Relaxed structures from a DFT study of interstitial H near the interface of SiO2 on 4H-SiC(1-100)

They can include metastable forms and reference structures, such as a clean host or a free molecule. Learned potentials proposed many of the starting structures, and made any amorphous part.

A periodic cell (C80H5O69Si112, charge +1), relaxed in r2SCAN:
266
Lattice="12.3112 0 0 0 10.0772 0 -0.1149 0.7693 25.09" pbc="T T T"
C 4.611 7.194 0.149
Si 7.629 5.17 0.177
Si 4.535 5.282 0.165
C 7.766 7.075 0.2
C 1.496 7.185 0.233
H 3.042 10.032 0.169
Si 10.757 5.147 0.339
Si 1.486 5.295 0.305
C 10.748 7.039 0.366
Si 6.168 7.776 1.044
Si 6.102 2.697 1.133
Si 12.3 2.655 1.149
Si 3.034 2.788 1.116
C 9.159 4.545 1.123
C 6.081 4.58 1.051
Si 3.062 7.765 1.118
Si 9.193 2.702 1.216
C -0.004 4.54 1.17
C 3.041 4.68 1.182
Si 9.22 7.762 1.19
Si 12.287 7.763 1.173
C 3.049 9.634 1.194
C 12.24 9.642 1.187
C 6.173 9.659 1.155
C 9.199 9.657 1.173
Si 1.502 0.197 2.03
Si 4.599 0.206 2.012
C 1.533 2.09 2.026
C 4.558 2.106 2.01
Si 7.672 0.192 2.078
Si 10.729 0.189 2.086
C 7.64 2.089 2.063
C 10.749 2.085 2.068
Si 6.118 5.222 2.865
Si 9.189 5.217 2.905
Si 12.285 5.206 2.939
Si 3.049 5.256 2.938
C 3.059 7.143 2.915
C 6.153 7.121 2.851
C 9.213 7.112 2.945
C 12.29 7.106 2.939
Si 1.505 2.713 3.8
Si 4.576 2.719 3.794
Si 7.669 2.712 3.813
Si 10.747 2.708 3.826
C 1.515 4.601 3.839
C 4.59 4.605 3.803
C 7.651 4.599 3.799
C 10.732 4.595 3.814
Si 7.67 7.738 3.803
Si 10.752 7.736 3.83
Si 1.516 7.75 3.815
Si 4.608 7.754 3.773
C 1.502 9.638 3.817
C 4.6 9.645 3.801
C 7.676 9.626 3.841
C 10.74 9.625 3.85
Si 3.047 0.179 4.683
Si 6.134 0.182 4.693
Si 9.21 0.183 4.729
Si 12.282 0.186 4.718
C 3.043 2.078 4.696
C 6.123 2.078 4.688
C 9.206 2.083 4.719
C 12.284 2.086 4.712
Si 1.498 5.237 5.608
Si 4.592 5.234 5.568
Si 7.672 5.236 5.577
Si 10.739 5.231 5.591
C 1.515 7.129 5.607
C 4.601 7.127 5.573
C 7.67 7.126 5.588
C 10.749 7.12 5.607
Si 2.913 2.701 6.433
Si 6.256 2.7 6.421
Si 9.232 2.713 6.491
Si 12.257 2.714 6.483
C 3.047 4.588 6.496
C 6.13 4.584 6.466
C 9.208 4.6 6.485
C 12.269 4.601 6.5
Si 3.059 7.743 6.483
Si 6.137 7.747 6.473
Si 9.213 7.745 6.492
Si 12.279 7.744 6.504
C 3.047 9.647 6.475
C 6.135 9.649 6.477
C 9.217 9.633 6.503
C 12.28 9.632 6.497
H 4.585 3.182 6.993
Si 4.591 10.238 7.332
C 1.467 2.073 7.379
C 4.591 2.131 7.36
C 7.696 2.074 7.375
C 10.752 2.091 7.406
Si 1.495 10.254 7.384
Si 7.686 10.255 7.381
Si 10.752 10.267 7.402
Si 6.131 5.231 8.246
C 6.146 7.124 8.244
Si 3.047 5.23 8.294
Si 9.213 5.235 8.27
Si 12.259 5.233 8.289
C -0.037 7.125 8.291
C 3.062 7.125 8.27
C 9.213 7.127 8.271
Si 7.674 2.719 9.147
C 7.66 4.602 9.107
Si 4.623 7.743 9.142
C 4.597 9.65 9.11
Si 1.479 2.709 9.152
Si 4.594 2.72 9.166
Si 10.752 2.721 9.201
C 1.487 4.596 9.159
C 4.609 4.601 9.175
C 10.729 4.611 9.218
Si 1.511 7.747 9.164
Si 7.68 7.752 9.161
Si 10.732 7.754 9.194
C 1.501 9.635 9.162
C 7.682 9.639 9.151
C 10.757 9.644 9.182
C 3.044 2.055 9.934
C 6.12 2.077 9.981
C 9.199 2.086 10.037
Si 3.055 10.235 10.021
Si 6.136 10.271 10.008
C -0.017 2.104 10.124
Si -0.025 10.276 10.099
Si 9.22 10.278 10.062
Si 1.482 5.244 10.935
Si 7.649 5.243 10.861
C 1.519 7.134 10.94
C 4.664 7.13 10.929
C 7.681 7.14 10.943
Si 4.649 5.235 11
Si 10.72 5.265 11.033
C 10.712 7.157 11.001
Si 3.032 2.71 11.64
Si 6.07 2.686 11.744
Si 9.213 2.692 11.815
C 3.035 4.598 11.756
C 9.123 4.568 11.787
Si 3.109 7.707 11.785
Si -0.031 7.771 11.823
Si 6.176 7.81 11.842
C 3.075 9.577 11.798
C 6.137 9.683 11.769
C 9.221 9.7 11.848
Si -0.017 2.762 11.95
C 6.207 4.56 11.87
C -0.045 4.657 11.94
Si 9.176 7.823 11.889
C -0.019 9.634 11.891
C 4.514 2.096 12.606
C 7.607 2.122 12.649
C 1.609 2.055 12.669
C 10.735 2.092 12.735
Si 1.567 10.226 12.705
Si 4.591 10.282 12.667
Si 7.65 10.333 12.689
Si 10.762 10.295 12.809
O 8.699 4.952 13.157
O 3.29 6.934 13.235
O 12.239 7.112 13.322
Si 7.158 4.46 13.545
Si 2.992 5.344 13.47
O 6.381 7.497 13.466
O 8.97 7.565 13.517
Si 0.078 5.515 13.634
H 10.666 2.481 13.761
O 7.308 2.844 13.899
O 2.123 2.53 13.966
Si 3.768 2.779 14.15
H 4.626 9.817 14.068
O 1.563 5.257 14.205
O 1.728 9.711 14.227
O 7.604 9.719 14.199
O 4.009 4.408 14.333
Si 7.652 8.089 14.353
O 10.82 9.822 14.373
O 11.374 5.091 14.808
O 6.648 5.134 14.881
O 4.211 2.075 15.504
O 2.795 7.739 15.746
Si 1.76 8.995 15.679
O 7.645 7.807 15.941
Si 11.185 9.405 15.906
O 0.234 8.514 15.964
Si 11.33 4.684 16.378
Si 6.11 5.166 16.406
O 11.015 3.097 16.457
O 5.075 6.413 16.467
O 9.95 8.667 16.606
O 11.514 0.615 16.805
Si 3.985 7.528 16.844
O 2.278 10.099 16.758
Si 4.199 2.838 16.937
O 5.489 3.784 16.972
O 2.955 3.861 17.086
O 0.451 4.934 17.132
O 10.122 5.46 17.098
O 4.62 9.029 17.106
O 7.423 5.271 17.29
Si 8.502 8.349 17.253
Si 11.696 2.036 17.475
O 0.936 2.426 17.71
Si 3.582 10.15 17.737
Si 1.533 3.93 17.833
O 4.167 1.573 17.952
Si 8.802 5.537 18.034
O 7.769 9.64 17.96
O 3.245 7.101 18.225
O 8.675 7.147 18.362
O 11.032 2.147 18.936
O 8.904 4.368 19.171
O 3.175 9.591 19.204
O 1.81 4.338 19.369
Si 8.019 10.207 19.496
Si 3.329 8.011 19.567
O 9.594 9.792 19.609
O 7.893 1.788 19.784
O 4.816 7.773 20.15
Si 8.566 3.244 20.326
O 11.691 8.151 20.343
Si 11.285 2.157 20.537
O 2.086 7.596 20.486
O 7.017 9.316 20.47
Si 10.674 9.373 20.733
Si 1.206 4.335 20.867
O 0.208 3.074 21.019
O 11.543 10.712 21.043
O 9.909 2.781 21.114
O 0.385 5.728 21.066
Si 0.605 7.335 21.07
Si 6.115 8.067 21.06
O 6.94 6.675 21.233
O 7.785 4.173 21.446
O 2.443 4.142 21.936
O 9.673 8.981 21.937
Si 7.802 5.645 22.156
O 9.241 6.425 22.357
O 5.502 8.34 22.53
O 0.609 7.894 22.577
Si 9.375 7.897 23.06
O 2.938 8.959 23.108
Si 2.749 4.505 23.479
Si 1.406 8.791 23.633
Si 4.476 8.928 23.602
O 7.306 5.471 23.709
O 0.777 10.308 23.683
O 4.96 10.496 23.738
O 4.099 5.417 23.751
O 7.645 0.904 23.854
O 10.498 0.874 23.883
O 1.463 5.417 23.902
O 8.001 8.253 23.903
H 10.702 5.492 24.022
O 10.652 8.135 24.042
Si 6.17 1.121 24.545
Si 11.987 1.041 24.553
Si 9.072 1.209 24.588
O 2.866 3.261 24.565
O 5.956 2.73 24.748
O -0.088 2.66 24.763
O 9.082 2.831 24.808

A periodic cell (C80H5O69Si112, charge +1), relaxed in r2SCAN:
266
Lattice="12.3112 0 0 0 10.0772 0 -0.1149 0.7693 25.09" pbc="T T T"
C 4.608 7.192 0.144
Si 7.627 5.167 0.173
Si 4.531 5.28 0.158
C 7.764 7.071 0.195
C 1.492 7.183 0.228
H 3.035 10.031 0.162
Si 10.751 5.143 0.341
Si 1.481 5.293 0.298
C 10.745 7.034 0.366
C 6.079 4.577 1.046
Si 6.165 7.773 1.036
Si 6.101 2.694 1.125
Si 12.299 2.651 1.147
Si 3.029 2.785 1.108
C 9.153 4.54 1.126
Si 3.057 7.765 1.111
C 6.17 9.657 1.149
Si 9.192 2.695 1.213
C 12.303 4.537 1.168
C 3.037 4.678 1.173
Si 9.216 7.757 1.188
Si 12.285 7.76 1.171
C 3.046 9.634 1.187
C 12.239 9.639 1.184
C 9.197 9.652 1.17
Si 1.501 0.196 2.029
Si 4.596 0.208 2.002
C 1.533 2.089 2.023
C 4.556 2.107 1.997
Si 7.67 0.183 2.074
Si 10.728 0.185 2.084
C 7.639 2.082 2.058
C 10.748 2.08 2.066
C 6.148 7.118 2.845
Si 6.109 5.221 2.857
Si 9.185 5.21 2.907
Si 12.283 5.203 2.937
Si 3.039 5.256 2.927
C 3.053 7.143 2.908
C 9.208 7.104 2.945
C 12.287 7.103 2.937
Si 1.513 2.709 3.804
Si 4.564 2.714 3.782
Si 7.67 2.698 3.807
Si 10.749 2.701 3.824
C 1.512 4.599 3.836
C 4.585 4.607 3.793
C 7.637 4.585 3.804
C 10.728 4.589 3.813
Si 7.663 7.724 3.801
Si 10.75 7.731 3.829
Si 1.513 7.751 3.814
Si 4.601 7.764 3.759
C 1.503 9.638 3.814
C 4.594 9.647 3.79
C 7.674 9.613 3.839
C 10.74 9.62 3.847
Si 3.047 0.187 4.688
Si 6.128 0.162 4.683
Si 9.21 0.174 4.726
Si 12.283 0.185 4.715
C 3.048 2.084 4.692
C 6.121 2.068 4.659
C 9.205 2.075 4.713
C 12.286 2.083 4.707
Si 4.538 5.291 5.53
Si 1.497 5.231 5.608
Si 7.683 5.206 5.571
Si 10.739 5.225 5.59
C 1.51 7.125 5.603
C 7.654 7.094 5.594
C 10.745 7.114 5.606
C 4.59 7.156 5.56
Si 6.178 2.511 6.426
Si -0.03 2.709 6.48
Si 3.038 2.708 6.457
Si 9.231 2.699 6.485
C 3.057 4.607 6.487
C 6.071 4.645 6.49
C 9.198 4.588 6.487
C 12.266 4.599 6.497
Si 9.21 7.734 6.492
Si 12.279 7.746 6.502
Si 3.047 7.756 6.481
Si 6.13 7.752 6.472
C -0.028 9.634 6.494
C 3.045 9.641 6.474
C 6.135 9.641 6.475
C 9.216 9.623 6.499
H 5.345 3.945 6.955
C 4.601 2.078 7.323
C 1.504 2.088 7.357
C 7.691 2.07 7.362
C 10.758 2.088 7.397
Si 4.582 10.246 7.36
Si 7.688 10.242 7.38
Si 1.505 10.269 7.377
Si 10.757 10.264 7.398
Si 3.052 5.239 8.284
Si 9.217 5.235 8.272
Si 12.265 5.233 8.284
Si 6.141 5.297 8.307
C -0.035 7.126 8.287
C 3.065 7.131 8.268
C 9.213 7.126 8.271
C 6.148 7.155 8.255
Si 1.491 2.708 9.131
Si 4.602 2.708 9.098
Si 7.667 2.715 9.139
C 1.495 4.598 9.15
C 7.662 4.606 9.105
C 4.597 9.629 9.127
Si 10.758 2.719 9.191
C 4.617 4.607 9.167
C 10.732 4.611 9.213
Si 4.615 7.75 9.157
Si 1.513 7.753 9.159
Si 7.688 7.764 9.167
Si 10.736 7.755 9.192
C 1.504 9.639 9.156
C 7.687 9.643 9.153
C 10.759 9.644 9.178
C 3.058 2.059 9.915
C 6.116 2.078 9.967
C 9.201 2.09 10.026
Si 3.059 10.237 10.018
Si 6.132 10.27 10.007
C -0.01 2.106 10.111
Si -0.02 10.278 10.092
Si 9.225 10.283 10.058
Si 1.486 5.244 10.925
Si 7.654 5.245 10.866
C 1.521 7.135 10.934
C 4.666 7.122 10.934
C 7.684 7.142 10.943
Si 4.649 5.229 11
Si 10.725 5.265 11.028
C 10.715 7.157 10.998
Si 3.04 2.708 11.621
Si 6.071 2.684 11.729
Si 9.216 2.692 11.807
C 3.036 4.596 11.75
C 9.128 4.568 11.784
Si 3.11 7.706 11.785
Si -0.027 7.772 11.818
Si 6.176 7.809 11.842
C 3.076 9.577 11.797
C 6.141 9.682 11.768
C 9.225 9.702 11.844
Si -0.011 2.762 11.936
C 6.211 4.558 11.866
C -0.04 4.657 11.931
Si 9.181 7.825 11.888
C -0.016 9.634 11.886
C 4.518 2.096 12.596
C 7.609 2.121 12.639
C 1.615 2.055 12.653
C 10.74 2.094 12.723
Si 1.57 10.227 12.699
Si 4.593 10.283 12.663
Si 7.653 10.333 12.686
Si 10.766 10.297 12.803
O 8.701 4.951 13.154
O 3.285 6.933 13.234
O 12.242 7.111 13.317
Si 7.159 4.455 13.541
Si 2.992 5.342 13.465
O 6.384 7.496 13.465
O 8.974 7.566 13.514
Si 0.08 5.513 13.627
H 10.672 2.486 13.748
O 7.311 2.84 13.891
O 2.126 2.531 13.951
Si 3.77 2.779 14.138
H 4.629 9.822 14.065
O 1.563 5.252 14.201
O 1.725 9.717 14.225
O 7.609 9.72 14.196
O 4.011 4.407 14.326
Si 7.655 8.09 14.35
O 10.821 9.825 14.367
O 11.373 5.089 14.799
O 6.652 5.13 14.877
O 4.208 2.075 15.494
O 2.792 7.74 15.74
Si 1.758 8.997 15.673
O 7.645 7.806 15.938
Si 11.184 9.406 15.9
O 0.232 8.514 15.958
O 11.013 3.095 16.449
Si 11.326 4.683 16.369
Si 6.107 5.166 16.401
O 5.072 6.413 16.456
O 9.949 8.668 16.599
O 11.514 0.614 16.801
Si 3.984 7.529 16.836
O 2.275 10.099 16.755
Si 4.196 2.838 16.927
O 5.486 3.784 16.965
O 2.951 3.861 17.076
O 0.445 4.934 17.125
O 10.115 5.456 17.087
O 4.619 9.029 17.099
Si 8.503 8.349 17.249
O 7.415 5.275 17.291
Si 11.694 2.035 17.468
O 0.933 2.426 17.705
Si 3.581 10.15 17.731
Si 1.53 3.931 17.824
O 4.164 1.574 17.944
Si 8.8 5.536 18.028
O 7.769 9.639 17.957
O 3.246 7.101 18.219
O 8.678 7.146 18.357
O 11.029 2.147 18.93
O 8.903 4.367 19.165
O 3.178 9.591 19.199
O 1.808 4.34 19.361
Si 8.018 10.206 19.493
Si 3.33 8.011 19.561
O 9.592 9.791 19.608
O 7.891 1.787 19.779
O 4.815 7.771 20.145
Si 8.565 3.243 20.32
O 11.692 8.152 20.336
Si 11.283 2.157 20.53
O 2.086 7.596 20.479
O 7.016 9.315 20.467
Si 10.674 9.373 20.729
Si 1.205 4.336 20.858
O 0.207 3.074 21.011
O 11.542 10.713 21.039
O 9.908 2.781 21.109
O 0.383 5.729 21.058
Si 0.605 7.336 21.062
Si 6.114 8.065 21.056
O 6.939 6.673 21.23
O 7.784 4.171 21.441
O 2.441 4.143 21.928
O 9.677 8.979 21.934
Si 7.802 5.643 22.151
O 9.241 6.423 22.353
O 5.5 8.338 22.526
O 0.606 7.893 22.57
Si 9.376 7.894 23.056
O 2.935 8.957 23.103
Si 2.744 4.504 23.471
Si 1.403 8.789 23.628
Si 4.474 8.926 23.596
O 4.095 5.416 23.744
O 7.307 5.468 23.706
O 0.775 10.306 23.679
O 4.959 10.494 23.733
O 7.646 0.9 23.849
O 10.497 0.869 23.88
O 1.458 5.416 23.895
O 8.002 8.249 23.9
H 10.687 5.484 24.025
O 10.651 8.129 24.042
Si 6.17 1.117 24.538
Si 11.986 1.038 24.55
Si 9.072 1.204 24.584
O 2.861 3.26 24.556
O 5.959 2.727 24.739
O -0.091 2.657 24.76
O 9.082 2.826 24.805

A periodic cell (C80H5O69Si112, charge +1), relaxed in HSE06:
266
Lattice="12.3112 0 0 0 10.0772 0 -0.1149 0.7693 25.09" pbc="T T T"
Si 7.629 5.158 0.183
Si 4.533 5.268 0.166
C 7.77 7.062 0.198
C 1.496 7.172 0.239
C 4.614 7.181 0.152
H 3.044 10.016 0.174
Si 10.752 5.135 0.346
Si 1.484 5.283 0.309
C 10.747 7.026 0.365
C 6.08 4.566 1.048
Si 6.173 7.76 1.048
Si 6.103 2.68 1.133
Si 3.032 2.774 1.111
C 9.157 4.531 1.127
Si 3.064 7.75 1.124
Si 12.299 2.638 1.154
Si 9.192 2.686 1.225
C 12.303 4.524 1.168
C 3.04 4.666 1.177
Si 9.22 7.746 1.197
Si 12.286 7.749 1.178
C 3.05 9.617 1.198
C 6.175 9.643 1.162
C 9.199 9.642 1.184
C 12.24 9.627 1.196
Si 1.505 0.182 2.034
Si 4.6 0.191 2.015
C 1.534 2.075 2.022
C 4.556 2.089 1.996
Si 7.672 0.178 2.086
Si 10.729 0.176 2.094
C 7.64 2.074 2.064
C 10.749 2.07 2.073
C 6.155 7.104 2.85
Si 3.049 5.239 2.934
Si 6.116 5.205 2.861
Si 9.186 5.201 2.906
Si 12.282 5.19 2.933
C 3.059 7.126 2.915
C 9.214 7.096 2.949
C 12.289 7.09 2.939
Si 1.515 2.694 3.797
Si 4.576 2.696 3.781
Si 7.659 2.695 3.816
Si 10.746 2.694 3.828
C 1.508 4.583 3.819
C 4.591 4.587 3.791
C 7.65 4.582 3.791
C 10.731 4.581 3.814
Si 1.517 7.736 3.812
Si 4.61 7.74 3.77
Si 7.67 7.724 3.802
Si 10.753 7.722 3.829
C 1.504 9.623 3.816
C 4.601 9.627 3.799
C 7.675 9.612 3.844
C 10.742 9.611 3.853
Si 3.052 0.169 4.682
Si 6.13 0.173 4.694
Si 9.209 0.173 4.725
Si 12.286 0.175 4.712
C 3.046 2.064 4.68
C 6.119 2.066 4.676
C 9.204 2.07 4.713
C 12.288 2.072 4.704
Si 1.494 5.214 5.578
Si 4.591 5.215 5.555
Si 7.666 5.214 5.564
Si 10.738 5.217 5.588
C 1.513 7.107 5.6
C 4.603 7.11 5.565
C 7.673 7.104 5.585
C 10.751 7.107 5.607
Si 3.04 2.684 6.439
Si 6.13 2.686 6.433
C 3.037 4.579 6.437
C 6.126 4.577 6.442
Si 9.212 2.698 6.48
Si 12.279 2.698 6.47
C 9.203 4.588 6.481
C 12.271 4.588 6.492
Si -0.026 7.734 6.491
Si 3.061 7.729 6.463
Si 6.139 7.731 6.457
Si 9.211 7.736 6.478
C -0.026 9.622 6.492
C 3.046 9.611 6.468
C 6.14 9.613 6.471
C 9.217 9.625 6.499
C 4.591 2.027 7.279
C 1.502 2.072 7.349
C 7.663 2.075 7.348
Si 4.592 10.222 7.328
C 10.754 2.083 7.387
Si 1.511 10.253 7.362
Si 7.676 10.257 7.358
Si 10.756 10.261 7.383
Si 3.008 5.213 8.188
Si 6.151 5.222 8.191
C 6.15 7.105 8.243
Si 9.21 5.228 8.255
Si 12.262 5.223 8.271
C -0.031 7.115 8.285
C 3.066 7.102 8.265
C 9.214 7.12 8.262
C 4.579 4.5 8.922
Si 4.593 2.627 9.008
Si 1.491 2.692 9.113
Si 7.667 2.708 9.111
C 1.5 4.586 9.149
C 7.65 4.598 9.11
Si 1.518 7.743 9.143
Si 4.629 7.708 9.134
Si 7.684 7.753 9.139
C 4.602 9.6 9.121
C 7.684 9.637 9.137
Si 10.757 2.711 9.168
C 10.73 4.604 9.203
Si 10.736 7.75 9.171
C 1.509 9.627 9.15
C 10.764 9.638 9.167
C 3.063 2.047 9.904
C 6.105 2.087 9.956
C 9.199 2.082 10.007
H 4.352 4.66 9.978
Si 3.064 10.221 10.002
Si 6.137 10.271 9.982
Si 9.226 10.277 10.032
C -0.009 2.099 10.096
Si -0.018 10.271 10.075
Si 7.66 5.263 10.85
Si 1.496 5.253 10.914
C 1.531 7.138 10.934
C 7.689 7.154 10.932
Si 10.729 5.263 11
C 4.687 7.151 10.974
C 10.718 7.155 10.981
Si 4.699 5.405 11.506
Si 3.055 2.694 11.605
Si 6.067 2.681 11.721
Si 9.224 2.692 11.77
C 3.045 4.598 11.793
C 9.133 4.572 11.777
Si 3.096 7.728 11.79
Si -0.032 7.772 11.803
Si 6.22 7.866 11.839
C 3.083 9.586 11.799
C 6.153 9.716 11.756
C 9.235 9.706 11.825
Si -0.008 2.758 11.905
C 6.25 4.568 11.94
C -0.033 4.657 11.92
Si 9.191 7.833 11.868
C -0.009 9.634 11.877
C 1.621 2.068 12.638
C 4.52 2.107 12.602
C 7.621 2.136 12.624
C 10.744 2.098 12.699
Si 1.571 10.238 12.69
Si 4.604 10.294 12.656
Si 7.674 10.348 12.661
Si 10.772 10.302 12.786
O 8.758 4.934 13.148
O 3.305 6.888 13.223
O 12.222 7.107 13.3
Si 2.917 5.328 13.528
O 6.4 7.532 13.457
O 8.978 7.574 13.494
Si 7.248 4.425 13.582
Si 0.031 5.514 13.618
H 10.675 2.49 13.722
O 2.113 2.558 13.918
O 7.373 2.812 13.888
Si 3.751 2.782 14.138
H 4.649 9.836 14.057
O 1.502 5.27 14.244
O 1.743 9.737 14.217
O 7.63 9.745 14.173
Si 7.678 8.12 14.339
O 3.975 4.414 14.351
O 10.827 9.841 14.353
O 11.338 5.086 14.796
O 6.673 5.109 14.881
O 4.184 2.085 15.494
O 2.801 7.759 15.725
Si 1.767 9.017 15.667
O 7.665 7.837 15.923
O 0.242 8.538 15.938
Si 11.19 9.424 15.886
O 11.005 3.095 16.449
Si 11.313 4.679 16.37
Si 6.103 5.175 16.4
O 5.071 6.422 16.426
O 9.961 8.683 16.589
O 11.518 0.627 16.786
Si 3.991 7.543 16.825
O 2.288 10.106 16.752
Si 4.187 2.846 16.931
O 5.474 3.795 16.951
O 2.942 3.861 17.092
O 0.434 4.93 17.119
O 10.101 5.446 17.085
O 4.628 9.039 17.081
Si 8.518 8.365 17.245
O 7.399 5.296 17.297
Si 11.688 2.04 17.47
O 0.925 2.433 17.699
Si 3.595 10.154 17.725
Si 1.517 3.934 17.833
O 4.178 1.577 17.935
Si 8.79 5.541 18.029
O 7.784 9.647 17.959
O 3.259 7.116 18.204
O 8.688 7.153 18.338
O 11.031 2.142 18.929
O 8.879 4.369 19.156
O 3.198 9.596 19.189
O 1.792 4.341 19.365
Si 8.011 10.209 19.502
Si 3.335 8.017 19.555
O 9.58 9.792 19.632
O 7.881 1.79 19.781
O 4.812 7.766 20.143
Si 8.548 3.25 20.319
O 11.694 8.171 20.352
Si 11.273 2.167 20.532
O 2.077 7.615 20.453
O 7 9.315 20.458
Si 10.667 9.38 20.751
Si 1.198 4.345 20.869
O 11.524 0.651 21.047
O 0.19 3.092 21.008
O 9.897 2.797 21.093
O 0.391 5.745 21.054
Si 0.61 7.351 21.065
Si 6.104 8.067 21.061
O 6.93 6.679 21.239
O 7.771 4.182 21.433
O 2.431 4.147 21.936
O 9.677 8.971 21.952
Si 7.791 5.647 22.16
O 9.231 6.423 22.352
O 5.486 8.346 22.521
O 0.63 7.896 22.573
Si 9.373 7.884 23.07
O 2.939 8.967 23.126
Si 2.743 4.502 23.483
Si 1.41 8.787 23.646
Si 4.477 8.926 23.613
O 7.309 5.466 23.711
O 0.769 10.296 23.694
O 4.971 10.487 23.747
O 4.092 5.41 23.751
O 7.652 0.89 23.869
O 10.496 0.857 23.901
O 1.459 5.412 23.905
O 8.004 8.231 23.918
H 10.685 5.489 24.026
O 10.646 8.106 24.053
Si 11.983 1.027 24.568
Si 6.178 1.108 24.557
Si 9.074 1.197 24.607
O 2.86 3.256 24.559
O 5.966 2.715 24.749
O -0.094 2.643 24.77
O 9.087 2.816 24.819
